Relaxed crystal structures

Ti4Al2CO (P-3m1), relaxed in r2SCAN:
{"group": "P-3m1", "cell": {"a": 2.998, "c": 13.735}, "sites": [["Ti", "2d", "1/3", "2/3", 0.0847], ["Ti", "2d", "1/3", "2/3", 0.4101], ["Al", "2d", "1/3", "2/3", 0.7485], ["C", "1a", 0, 0, 0], ["O", "1b", 0, 0, 0.5]]}

TiNbAlC (P63mc), relaxed in r2SCAN:
{"group": "P6_3mc", "cell": {"a": 3.069, "c": 13.884}, "sites": [["Ti", "2b", "1/3", "2/3", 0.0823], ["Nb", "2b", "1/3", "2/3", 0.408], ["Al", "2b", "1/3", "2/3", 0.745], ["C", "2a", 0, 0, 0.0008]]}

Ti8C5 (R-3m), relaxed in PBEsol:
{"group": "R-3m", "cell": {"a": 6.075, "c": 14.727}, "sites": [["Ti", "6c", 0, 0, 0.2447], ["Ti", "18h", 0.1622, 0.8378, 0.0875], ["C", "3a", 0, 0, 0], ["C", "3b", 0, 0, 0.5], ["C", "9d", 0.5, 0, 0.5]]}
